Relaxed structures from a DFT study of one Pt atom on free-standing pristine monolayer GaS

They can include metastable forms and reference structures, such as a clean host or a free molecule. Learned potentials proposed many of the starting structures, and made any amorphous part.

A slab (32 Ga, 1 Pt and 32 S atoms), relaxed in r2SCAN+rVV10:
65
Lattice="14.3082 0 0 -7.1541 12.3913 0 0 0 19" pbc="T T F"
S -3.498 10.279 6.885
S 7.143 4.136 7.025
S -1.768 7.203 7.025
S 0.03 10.32 7.026
S 5.335 1.05 7.076
S 8.934 1.048 7.05
S 1.76 1.056 7.069
S -0.006 4.086 7.148
S 3.553 4.114 7.109
S 10.713 4.129 7.05
S 1.799 7.221 7.062
S 8.912 7.243 7.075
S 5.367 7.255 7.109
S 7.12 10.337 7.07
S 3.612 10.352 7.147
S 12.524 1.029 7.209
Ga -5.286 11.313 7.894
Ga 7.146 2.083 8.125
Ga -1.816 5.156 8.14
Ga 5.369 5.16 8.123
Ga 8.922 5.159 8.125
Ga -3.556 8.254 8.064
Ga 0.007 8.256 8.117
Ga -1.774 11.342 8.065
Ga 1.78 11.384 8.139
Ga 3.545 2.047 8.189
Ga 10.691 2.087 8.176
Ga 1.774 5.174 8.179
Ga 3.56 8.266 8.179
Ga 7.153 8.294 8.188
Ga 0.007 2.047 8.293
Ga 5.384 11.361 8.293
Ga -5.052 11.177 10.298
Ga 5.362 5.164 10.541
Ga -3.552 8.232 10.509
Ga -1.752 11.35 10.51
Ga 3.53 2.081 10.646
Ga 7.125 2.087 10.564
Ga 10.642 2.116 10.61
Ga -1.839 5.183 10.567
Ga 1.753 5.182 10.612
Ga 8.908 5.176 10.564
Ga -0.004 8.262 10.56
Ga 3.542 8.28 10.612
Ga 7.116 8.291 10.644
Ga 1.746 11.39 10.567
Ga 0.007 2.058 10.748
Ga 5.372 11.354 10.748
S 5.356 1.008 11.616
S 7.129 4.144 11.647
S 3.595 4.181 11.631
S -1.804 7.243 11.627
S 5.33 7.187 11.631
S 8.958 7.247 11.615
S -3.471 10.264 11.636
S -0.021 10.331 11.626
S 8.873 1.05 11.666
S 12.382 1.111 11.734
S -0.079 4.218 11.667
S 10.68 4.18 11.667
S 1.758 7.245 11.678
S 3.461 10.349 11.669
Pt -6.501 12.015 11.871
S 1.845 1.544 12.115
S 6.739 10.022 12.111

A slab (32 Ga, 1 Pt and 32 S atoms), relaxed in r2SCAN+rVV10:
65
Lattice="14.3082 0 0 -7.1541 12.3913 0 0 0 19" pbc="T T F"
S 12.407 0.969 6.887
S 8.879 1.011 7.028
S 8.922 7.218 7.027
S 3.525 10.285 7.028
S 1.789 1.028 7.076
S 5.299 1.042 7.147
S -0.004 4.136 7.073
S 7.13 4.129 7.052
S 10.729 4.132 7.076
S -1.797 7.196 7.11
S 1.762 7.168 7.147
S 5.351 7.211 7.051
S -3.61 10.337 7.111
S -0.044 10.303 7.065
S 7.153 10.325 7.076
S 3.54 4.111 7.211
Ga -0.113 2.003 7.898
Ga 10.684 2.032 8.066
Ga 7.129 2.075 8.141
Ga 8.918 5.165 8.126
Ga -3.612 8.242 8.125
Ga 3.572 8.236 8.141
Ga 7.142 8.241 8.126
Ga 1.749 11.338 8.118
Ga 5.313 11.337 8.066
Ga -1.79 5.13 8.19
Ga 5.373 5.169 8.177
Ga -0.018 8.255 8.18
Ga -1.804 11.349 8.181
Ga -5.397 11.375 8.192
Ga 3.527 2.051 8.295
Ga 1.749 5.129 8.295
Ga -0.35 1.867 10.303
Ga 10.66 2.041 10.511
Ga -3.603 8.245 10.543
Ga 5.309 11.313 10.512
Ga 7.163 2.081 10.568
Ga -1.773 5.163 10.646
Ga 5.423 5.198 10.611
Ga 8.941 5.169 10.565
Ga 0.003 8.264 10.613
Ga 3.595 8.264 10.568
Ga 7.156 8.259 10.566
Ga 1.761 11.344 10.561
Ga -5.358 11.371 10.648
Ga -1.786 11.363 10.614
Ga 3.538 2.045 10.749
Ga 1.751 5.141 10.748
S 8.93 1.021 11.627
S 12.377 0.953 11.639
S 10.709 4.09 11.617
S 8.936 7.226 11.647
S -1.837 7.261 11.634
S -3.572 10.266 11.635
S 3.56 10.324 11.627
S 7.106 10.329 11.618
S 5.449 1.041 11.672
S 7.192 4.132 11.668
S 3.684 4.194 11.735
S 1.835 7.3 11.67
S 5.384 7.263 11.668
S -0.002 10.327 11.678
Pt 1.108 2.7 11.87
S 2.175 0.708 12.113
S -0.087 4.62 12.112

A slab (32 Ga, 1 Pt and 32 S atoms), relaxed in r2SCAN+rVV10:
65
Lattice="14.3082 0 0 -7.1541 12.3913 0 0 0 19" pbc="T T F"
S 5.372 1.028 6.248
S 12.51 1.028 6.248
S -0.002 4.14 6.248
S 3.575 4.14 6.248
S -3.57 10.322 6.248
S 7.144 10.322 6.248
S 1.787 1.033 6.296
S 8.941 1.031 6.258
S 7.151 4.13 6.263
S 10.731 4.13 6.263
S -1.789 7.23 6.258
S 1.787 7.226 6.272
S 5.362 7.23 6.258
S 8.941 7.23 6.263
S -0.004 10.328 6.272
S 3.577 10.328 6.272
Ga -0.025 2.079 7.321
Ga 3.599 2.079 7.321
Ga 7.155 2.063 7.335
Ga 10.728 2.063 7.335
Ga -1.789 5.167 7.335
Ga 1.787 5.157 7.34
Ga 5.363 5.167 7.335
Ga 8.941 5.163 7.334
Ga -3.575 8.261 7.335
Ga -0.004 8.26 7.34
Ga 3.578 8.26 7.34
Ga 7.149 8.261 7.335
Ga -5.367 11.332 7.321
Ga -1.796 11.362 7.34
Ga 1.787 11.362 7.34
Ga 5.37 11.362 7.34
Ga -0.076 2.108 9.757
Ga 3.65 2.108 9.757
Ga 7.155 2.059 9.775
Ga 10.727 2.06 9.775
Ga -1.786 5.169 9.775
Ga 1.787 5.152 9.784
Ga 5.36 5.169 9.775
Ga 8.941 5.163 9.77
Ga -3.572 8.262 9.775
Ga -0.003 8.26 9.777
Ga 3.577 8.26 9.777
Ga 7.146 8.262 9.775
Ga -5.367 11.273 9.757
Ga -1.8 11.365 9.784
Ga 1.787 11.361 9.777
Ga 5.374 11.365 9.784
S 1.787 1.033 10.678
S 7.152 4.131 10.84
S 10.73 4.131 10.84
S 1.787 7.226 10.846
S 8.941 7.229 10.84
S -0.004 10.328 10.846
S 3.578 10.328 10.846
S 5.372 1.036 10.87
S 8.941 1.033 10.852
S 12.51 1.036 10.87
S -0.008 4.137 10.87
S 3.582 4.137 10.87
S -1.79 7.229 10.852
S 5.364 7.229 10.852
S -3.577 10.318 10.87
S 7.151 10.318 10.87
Pt 1.788 1.034 12.752

A slab (32 Ga, 1 Pt and 32 S atoms), relaxed in r2SCAN+rVV10:
65
Lattice="14.3082 0 0 -7.1541 12.3913 0 0 0 19" pbc="T T F"
S 3.482 10.273 6.888
S 7.15 4.13 7.029
S 1.754 7.196 7.031
S -0.045 10.314 7.031
S 5.359 1.041 7.054
S 8.957 1.044 7.077
S 12.533 1.048 7.078
S -0.009 4.08 7.147
S 3.58 4.123 7.053
S 10.74 4.109 7.111
S -1.814 7.214 7.069
S 5.381 7.238 7.078
S 8.927 7.249 7.11
S -3.626 10.345 7.147
S 7.173 10.333 7.077
S 1.77 1.023 7.211
Ga 5.27 11.305 7.902
Ga 7.147 2.076 8.129
Ga 1.8 5.148 8.143
Ga 5.37 5.154 8.128
Ga 8.925 5.154 8.126
Ga -0.022 8.249 8.121
Ga 3.542 8.251 8.068
Ga 1.761 11.336 8.068
Ga -1.797 11.378 8.143
Ga 10.746 2.042 8.191
Ga 3.602 2.082 8.178
Ga -1.788 5.165 8.183
Ga -3.576 8.261 8.183
Ga 7.141 8.288 8.19
Ga -0.019 2.043 8.295
Ga -5.396 11.354 8.295
Ga 5.032 11.167 10.307
Ga 8.934 5.158 10.545
Ga 3.538 8.226 10.514
Ga 1.737 11.345 10.514
Ga 3.653 2.111 10.613
Ga 7.17 2.08 10.567
Ga 10.763 2.075 10.646
Ga -1.768 5.174 10.616
Ga 1.822 5.175 10.571
Ga 5.384 5.171 10.567
Ga -3.559 8.275 10.617
Ga -0.01 8.256 10.563
Ga 7.179 8.284 10.646
Ga -1.763 11.384 10.571
Ga -0.017 2.055 10.749
Ga -5.386 11.35 10.749
S 8.938 1.002 11.62
S 7.164 4.138 11.647
S 10.699 4.173 11.636
S 1.79 7.235 11.629
S 5.336 7.242 11.618
S 8.964 7.179 11.636
S 0.005 10.325 11.628
S 3.453 10.256 11.645
S 5.421 1.044 11.669
S 1.916 1.107 11.739
S 0.064 4.211 11.675
S 3.613 4.175 11.671
S -1.773 7.238 11.679
S -3.477 10.343 11.675
Pt 6.5 12.012 11.861
S 12.45 1.534 12.111
S 7.554 10.013 12.112

A slab (32 Ga, 1 Pt and 32 S atoms), relaxed in r2SCAN+rVV10:
65
Lattice="14.3082 0 0 -7.1541 12.3913 0 0 0 19" pbc="T T F"
S 1.788 1.033 6.442
S 5.385 1.024 7.17
S 8.941 1.041 7.231
S 12.496 1.024 7.17
S 7.155 4.133 7.2
S 10.726 4.133 7.201
S -0.005 4.154 7.17
S 3.578 4.155 7.17
S -1.796 7.225 7.232
S 1.787 7.222 7.216
S 5.371 7.226 7.232
S 8.941 7.225 7.201
S -3.559 10.311 7.17
S -0.007 10.33 7.215
S 3.583 10.33 7.216
S 7.135 10.313 7.172
Ga 0.155 1.976 7.937
Ga 3.419 1.977 7.94
Ga -5.365 11.539 7.94
Ga 7.138 2.077 8.282
Ga 10.744 2.077 8.284
Ga -1.793 5.145 8.284
Ga 1.787 5.142 8.283
Ga 5.366 5.146 8.284
Ga 8.94 5.164 8.28
Ga -3.596 8.268 8.284
Ga 0.003 8.264 8.285
Ga 3.571 8.264 8.285
Ga 7.17 8.27 8.285
Ga -1.808 11.37 8.282
Ga 1.787 11.355 8.284
Ga 5.383 11.371 8.283
Pt 1.786 1.034 9.501
Ga 7.138 2.077 10.716
Ga 10.745 2.077 10.717
Ga -1.793 5.145 10.718
Ga 1.786 5.141 10.719
Ga 5.365 5.145 10.718
Ga 8.94 5.163 10.721
Ga -3.596 8.267 10.718
Ga 0.003 8.263 10.718
Ga 3.571 8.263 10.717
Ga 7.169 8.268 10.719
Ga -1.809 11.369 10.718
Ga 1.787 11.354 10.716
Ga 5.382 11.37 10.72
Ga 0.154 1.975 11.063
Ga 3.421 1.976 11.062
Ga -5.369 11.539 11.062
S 5.386 1.024 11.83
S 8.941 1.041 11.769
S 12.496 1.024 11.832
S 7.155 4.133 11.801
S 10.726 4.133 11.801
S -0.006 4.154 11.832
S 3.578 4.154 11.831
S -1.797 7.225 11.77
S 1.787 7.221 11.786
S 5.37 7.225 11.77
S 8.941 7.224 11.802
S -3.561 10.312 11.83
S -0.008 10.33 11.785
S 3.581 10.33 11.786
S 7.133 10.312 11.832
S 1.788 1.032 12.558

A slab (32 Ga, 1 Pt and 32 S atoms), relaxed in r2SCAN+rVV10:
65
Lattice="14.3082 0 0 -7.1541 12.3913 0 0 0 19" pbc="T T F"
S 2.039 0.97 6.686
S 7.334 10.139 6.683
S -3.099 10.049 6.989
Ga -4.99 11.141 7.019
S 5.485 1.028 7.247
S 9.006 7.126 7.248
S 7.204 4.101 7.3
S -1.632 7.057 7.32
S 0.225 10.275 7.32
S 3.59 4.112 7.353
S 1.871 7.18 7.403
S 5.388 7.226 7.353
S 9.038 1.006 7.464
S 12.516 1.034 7.499
S 0.076 3.951 7.49
S 10.802 4.061 7.464
S 3.77 10.35 7.49
Ga 3.533 1.921 8.204
Ga 7.257 8.371 8.204
Ga -3.469 8.096 8.268
Ga -1.592 11.347 8.268
Ga 7.199 2.063 8.417
Ga 5.415 5.134 8.378
Ga 8.967 5.125 8.416
Ga 0.078 8.215 8.425
Pt -6.751 12.157 8.353
Ga -1.694 5.072 8.524
Ga 1.822 5.11 8.49
Ga 3.639 8.257 8.49
Ga 1.915 11.321 8.523
Ga 10.744 2.058 8.638
Ga -0.178 2.1 8.878
Ga 5.246 11.494 8.879
Ga -5.857 11.641 10.542
Ga 3.422 2.03 10.698
Ga -3.646 8.316 10.669
Ga 7.107 8.412 10.698
Ga -1.871 11.391 10.669
Ga 7.101 2.093 10.846
Ga 5.357 5.168 10.803
Ga 8.892 5.194 10.845
Ga 1.734 5.184 10.93
Ga -0.045 8.286 10.86
Ga 3.532 8.297 10.93
Ga -1.811 5.222 10.968
Ga 1.726 11.348 10.968
Ga 10.675 2.098 11.076
Ga -0.155 2.235 11.278
Ga 5.141 11.407 11.279
S -3.867 10.493 11.396
S 5.25 1.035 11.77
S 3.567 4.087 11.832
S 5.398 7.258 11.832
S 8.883 7.327 11.769
S 7.116 4.152 11.933
S -1.902 7.357 11.896
S -0.169 10.359 11.896
S 8.824 1.043 12.013
S 1.717 1.089 11.982
S 10.662 4.228 12.014
S 1.741 7.255 11.973
S 7.069 10.359 11.982
S -0.043 4.335 12.211
S 3.378 10.26 12.211
S 12.381 1.112 12.317

A slab (32 Ga, 1 Pt and 32 S atoms), relaxed in r2SCAN+rVV10:
65
Lattice="14.3082 0 0 -7.1541 12.3913 0 0 0 19" pbc="T T F"
S 3.407 10.23 6.953
S 12.617 1.114 7.103
S 7.271 10.373 7.104
S 5.391 1.044 7.176
S 8.979 1.031 7.247
S 1.833 1.06 7.238
S 3.598 4.15 7.176
S 7.172 4.143 7.166
S 10.742 4.112 7.209
S 0.013 4.162 7.174
S -1.817 7.214 7.188
S 1.717 7.168 7.191
S 5.381 7.262 7.247
S 8.929 7.25 7.209
S -3.545 10.325 7.174
S -0.089 10.297 7.19
Ga 3.495 8.171 8.162
Ga 1.668 11.335 8.164
Ga 10.832 2.044 8.308
Ga 3.625 2.094 8.277
Ga 7.157 2.094 8.266
Ga 0.049 2.154 8.301
Ga 1.796 5.118 8.287
Ga -1.789 5.157 8.286
Ga 5.39 5.153 8.266
Ga 8.953 5.171 8.27
Ga -0.059 8.23 8.288
Ga -3.584 8.267 8.286
Ga 7.184 8.362 8.309
Ga -5.266 11.36 8.301
Ga -1.825 11.39 8.287
Ga 6.047 11.755 8.453
Ga 3.875 10.497 9.178
Ga 10.868 2.025 10.738
Ga 3.604 2.082 10.715
Ga 7.161 2.084 10.696
Ga 1.797 5.135 10.717
Ga -1.778 5.156 10.73
Ga 5.385 5.162 10.696
Ga 8.962 5.176 10.702
Ga -0.031 8.244 10.718
Ga -3.578 8.275 10.73
Ga 7.186 8.401 10.739
Ga -1.809 11.382 10.717
Pt 5.378 11.367 10.661
Ga -0.028 2.06 10.755
Ga 3.551 8.329 10.839
Ga -5.385 11.338 10.755
Ga 1.835 11.303 10.837
S 8.975 1.03 11.702
S 5.379 7.259 11.704
S 5.394 1.048 11.791
S 1.819 1.051 11.755
S 3.604 4.148 11.791
S 7.171 4.141 11.778
S 10.731 4.137 11.769
S 0.022 4.16 11.805
S -1.796 7.225 11.796
S 1.763 7.208 11.763
S 8.948 7.226 11.768
S -3.541 10.332 11.805
S -0.03 10.316 11.763
S 12.572 1.1 11.899
S 7.238 10.339 11.901
S 3.526 10.298 12.047

A slab (32 Ga, 1 Pt and 32 S atoms), relaxed in r2SCAN+rVV10:
65
Lattice="14.3082 0 0 -7.1541 12.3913 0 0 0 19" pbc="T T F"
S 7.152 10.327 7.079
S 5.359 1.03 7.224
S 8.946 1.03 7.222
S 1.786 1.067 7.157
S 12.52 1.068 7.158
S -0.001 4.128 7.222
S 3.576 4.13 7.202
S 7.153 4.136 7.222
S 10.729 4.131 7.203
S -1.791 7.229 7.223
S 1.788 7.229 7.221
S 5.333 7.211 7.157
S 8.973 7.212 7.155
S -3.548 10.307 7.156
S -0.001 10.326 7.203
S 3.545 10.308 7.158
Ga 7.154 8.115 8.235
Ga -5.235 11.434 8.242
Ga 5.235 11.433 8.241
Ga -0.001 2.049 8.28
Ga 3.563 2.072 8.281
Ga 7.154 2.066 8.285
Ga 10.742 2.071 8.28
Ga -1.794 5.16 8.284
Ga 1.792 5.161 8.284
Ga 5.353 5.17 8.281
Ga 8.952 5.171 8.28
Ga -3.592 8.269 8.279
Ga -0.001 8.266 8.285
Ga 3.588 8.268 8.278
Ga -1.791 11.344 8.282
Ga 1.787 11.346 8.282
Pt 7.157 10.327 9.5
Ga -0.001 2.05 10.724
Ga 3.563 2.072 10.722
Ga 7.154 2.066 10.718
Ga 10.742 2.072 10.722
Ga -1.794 5.161 10.718
Ga 1.792 5.161 10.718
Ga 5.353 5.171 10.722
Ga 8.952 5.171 10.722
Ga -3.592 8.269 10.723
Ga 0 8.266 10.72
Ga 3.589 8.268 10.723
Ga -1.791 11.344 10.723
Ga 1.788 11.346 10.723
Ga 7.155 8.112 10.758
Ga -5.238 11.434 10.764
Ga 5.237 11.434 10.762
S 5.36 1.03 11.779
S 8.947 1.03 11.782
S 1.786 1.068 11.847
S 12.52 1.068 11.845
S -0.001 4.13 11.781
S 3.576 4.131 11.801
S 7.153 4.136 11.78
S 10.729 4.131 11.8
S -1.791 7.229 11.78
S 1.79 7.229 11.781
S 5.335 7.213 11.844
S 8.972 7.213 11.845
S -3.55 10.307 11.848
S -0.001 10.326 11.801
S 3.546 10.308 11.845
S 7.152 10.327 11.921

A slab (32 Ga, 1 Pt and 32 S atoms), relaxed in r2SCAN+rVV10:
65
Lattice="14.3082 0 0 -7.1541 12.3913 0 0 0 19" pbc="T T F"
S 0.002 4.229 6.886
S 7.156 4.124 7.029
S -1.798 7.264 7.032
S 1.802 7.263 7.032
S 1.796 1.004 7.081
S 5.344 1.026 7.111
S 8.97 1.026 7.113
S 12.516 1.003 7.077
S 3.58 4.102 7.078
S 10.733 4.102 7.08
S 5.377 7.22 7.054
S 8.936 7.22 7.055
S -3.614 10.349 7.147
S 0.002 10.346 7.069
S 3.619 10.349 7.149
S 7.156 10.338 7.213
Ga 0 2.166 7.902
Ga 7.157 2.076 8.127
Ga -1.778 5.188 8.068
Ga 1.783 5.187 8.067
Ga 5.38 5.153 8.129
Ga 8.932 5.153 8.129
Ga -3.595 8.248 8.144
Ga 3.599 8.248 8.144
Ga 0.002 8.276 8.121
Ga 3.552 2.054 8.193
Ga 10.763 2.053 8.192
Ga 7.156 8.221 8.179
Ga -1.785 11.347 8.183
Ga 1.789 11.347 8.184
Ga -5.374 11.377 8.296
Ga 5.378 11.378 8.296
Ga -0.001 2.441 10.308
Ga 7.157 2.066 10.546
Ga -1.798 5.206 10.514
Ga 1.803 5.204 10.514
Ga 3.575 2.022 10.647
Ga 10.742 2.021 10.648
Ga 5.372 5.132 10.568
Ga 8.94 5.132 10.568
Ga -3.583 8.217 10.572
Ga 3.587 8.216 10.572
Ga 7.156 8.163 10.613
Ga 0.002 8.262 10.563
Ga -1.788 11.325 10.618
Ga 1.792 11.325 10.617
Ga -5.363 11.368 10.749
Ga 5.368 11.37 10.75
S 5.423 1.028 11.638
S 8.892 1.029 11.637
S 3.554 4.139 11.619
S 7.156 4.108 11.649
S 10.759 4.139 11.618
S 0.002 4.264 11.646
S -1.782 7.214 11.629
S 1.786 7.213 11.628
S 5.349 7.165 11.671
S 8.964 7.165 11.67
S -3.538 10.22 11.677
S 3.542 10.22 11.676
S 7.156 10.17 11.739
S 0.002 10.297 11.681
Pt 0.003 0.75 11.862
S 2.262 0.831 12.11
S 12.052 0.831 12.114

A slab (32 Ga, 1 Pt and 32 S atoms), relaxed in r2SCAN+rVV10:
65
Lattice="14.3082 0 0 -7.1541 12.3913 0 0 0 19" pbc="T T F"
S 7.17 10.368 6.494
S 1.796 1.071 7.355
S 5.383 1.075 7.365
S 8.958 1.075 7.365
S 12.544 1.072 7.356
S 0.016 4.165 7.385
S 3.599 4.168 7.398
S 7.17 4.172 7.365
S 10.741 4.169 7.398
S -1.778 7.274 7.386
S 1.811 7.274 7.385
S 5.38 7.279 7.355
S 8.961 7.279 7.356
S -3.567 10.363 7.356
S 0.016 10.375 7.398
S 3.599 10.363 7.356
Ga 7.17 8.59 8.098
Ga -5.599 11.256 8.098
Ga 5.631 11.257 8.099
Ga 0.017 2.083 8.443
Ga 3.587 2.08 8.444
Ga 7.171 2.108 8.44
Ga 10.754 2.08 8.444
Ga -1.769 5.207 8.45
Ga 1.802 5.207 8.45
Ga 5.401 5.224 8.444
Ga 8.94 5.224 8.444
Ga -3.581 8.316 8.444
Ga 0.017 8.3 8.45
Ga 3.615 8.316 8.443
Ga -1.798 11.409 8.444
Ga 1.831 11.409 8.444
Pt 7.171 10.367 9.842
Ga 0.017 2.093 10.879
Ga 3.606 2.103 10.878
Ga 7.171 2.109 10.881
Ga 10.735 2.104 10.878
Ga -1.768 5.208 10.883
Ga 1.8 5.209 10.883
Ga 5.392 5.198 10.878
Ga 8.95 5.197 10.878
Ga -3.573 8.312 10.88
Ga 0.017 8.299 10.883
Ga 3.607 8.312 10.879
Ga -1.769 11.415 10.878
Ga 1.802 11.415 10.878
Ga 7.171 8.342 11.167
Ga -5.384 11.381 11.166
Ga 5.416 11.381 11.166
S 3.599 4.17 11.942
S 10.742 4.17 11.943
S 0.016 10.375 11.943
S 1.821 1.122 12.008
S 5.388 1.079 11.965
S 8.953 1.079 11.965
S 12.521 1.122 12.007
S 0.016 4.167 11.956
S 7.171 4.168 11.964
S 5.349 7.234 12.008
S 8.993 7.234 12.008
S -1.777 7.274 11.956
S 1.811 7.274 11.956
S -3.512 10.36 12.008
S 3.545 10.36 12.008
S 7.17 10.369 12.506

A slab (32 Ga, 1 Pt and 32 S atoms), relaxed in r2SCAN+rVV10:
65
Lattice="14.3082 0 0 -7.1541 12.3913 0 0 0 19" pbc="T T F"
S 1.755 0.997 6.493
S 5.326 0.991 7.354
S 8.909 1.004 7.395
S 12.492 0.991 7.353
S -0.026 4.092 7.353
S 3.535 4.092 7.354
S 7.121 4.095 7.363
S 10.697 4.095 7.363
S -1.828 7.189 7.396
S 1.755 7.185 7.383
S 5.338 7.189 7.396
S 8.909 7.191 7.364
S -3.608 10.298 7.353
S -0.04 10.294 7.384
S 3.55 10.293 7.384
S 7.119 10.298 7.353
Ga 0.215 1.886 8.097
Ga 3.296 1.886 8.097
Ga -5.399 11.609 8.095
Ga 7.095 2.037 8.442
Ga 10.724 2.037 8.442
Ga -1.816 5.101 8.442
Ga 1.755 5.103 8.442
Ga 5.326 5.101 8.442
Ga 8.909 5.126 8.438
Ga -3.63 8.244 8.442
Ga -0.031 8.226 8.448
Ga 3.541 8.226 8.448
Ga 7.14 8.244 8.442
Ga -1.843 11.334 8.442
Ga 1.755 11.32 8.448
Ga 5.353 11.335 8.442
Pt 1.754 0.995 9.839
Ga 7.124 2.042 10.876
Ga 10.695 2.042 10.876
Ga -1.835 5.123 10.876
Ga 1.755 5.112 10.878
Ga 5.345 5.123 10.876
Ga 8.909 5.126 10.879
Ga -3.62 8.216 10.876
Ga -0.029 8.227 10.881
Ga 3.539 8.227 10.881
Ga 7.13 8.216 10.876
Ga -1.836 11.329 10.878
Ga 1.755 11.318 10.881
Ga 5.346 11.33 10.877
Ga 0.002 2.008 11.165
Ga 3.509 2.008 11.162
Ga -5.399 11.362 11.165
S 8.909 1.003 11.941
S -1.827 7.189 11.941
S 5.337 7.189 11.941
S 5.38 0.986 12.005
S 12.438 0.986 12.005
S -0.05 4.141 12.006
S 3.559 4.14 12.004
S 7.126 4.097 11.963
S 10.692 4.097 11.963
S 1.755 7.186 11.954
S 8.909 7.185 11.962
S -3.578 10.252 12.007
S -0.039 10.293 11.954
S 3.549 10.293 11.954
S 7.088 10.252 12.006
S 1.756 0.997 12.507

A slab (32 Ga and 32 S atoms), relaxed in r2SCAN+rVV10:
64
Lattice="14.3082 0 0 -7.1541 12.3913 0 0 0 19" pbc="T T F"
S 1.805 1.074 7.207
S 5.382 1.075 7.206
S 8.959 1.075 7.205
S 12.536 1.074 7.208
S 0.016 4.172 7.206
S 3.593 4.172 7.206
S 7.17 4.173 7.206
S 10.748 4.172 7.205
S -1.772 7.27 7.207
S 1.805 7.271 7.206
S 5.382 7.27 7.207
S 8.959 7.271 7.208
S -3.561 10.369 7.208
S 0.016 10.368 7.206
S 3.593 10.369 7.208
S 7.17 10.368 7.211
Ga 0.017 2.107 8.281
Ga 3.593 2.107 8.28
Ga 7.171 2.108 8.279
Ga 10.747 2.107 8.28
Ga -1.772 5.205 8.279
Ga 1.805 5.205 8.279
Ga 5.381 5.205 8.28
Ga 8.96 5.205 8.28
Ga -3.56 8.304 8.281
Ga 0.017 8.303 8.279
Ga 3.594 8.303 8.281
Ga 7.17 8.301 8.281
Ga -5.349 11.4 8.282
Ga -1.772 11.401 8.28
Ga 1.804 11.401 8.28
Ga 5.381 11.401 8.283
Ga 0.017 2.108 10.719
Ga 3.593 2.107 10.718
Ga 7.171 2.109 10.717
Ga 10.748 2.108 10.719
Ga -1.772 5.206 10.718
Ga 1.805 5.206 10.718
Ga 5.382 5.207 10.719
Ga 8.96 5.207 10.718
Ga -3.56 8.305 10.72
Ga 0.017 8.304 10.718
Ga 3.594 8.305 10.72
Ga 7.171 8.303 10.721
Ga -5.349 11.401 10.721
Ga -1.772 11.402 10.719
Ga 1.805 11.402 10.719
Ga 5.382 11.401 10.72
S 1.805 1.075 11.794
S 5.383 1.076 11.791
S 8.959 1.076 11.791
S 12.536 1.075 11.793
S 0.017 4.174 11.792
S 3.593 4.173 11.791
S 7.171 4.174 11.79
S 10.748 4.173 11.792
S -1.771 7.271 11.791
S 1.806 7.271 11.791
S 5.382 7.271 11.794
S 8.96 7.271 11.794
S -3.56 10.37 11.794
S 0.016 10.369 11.791
S 3.593 10.37 11.793
S 7.17 10.369 11.795
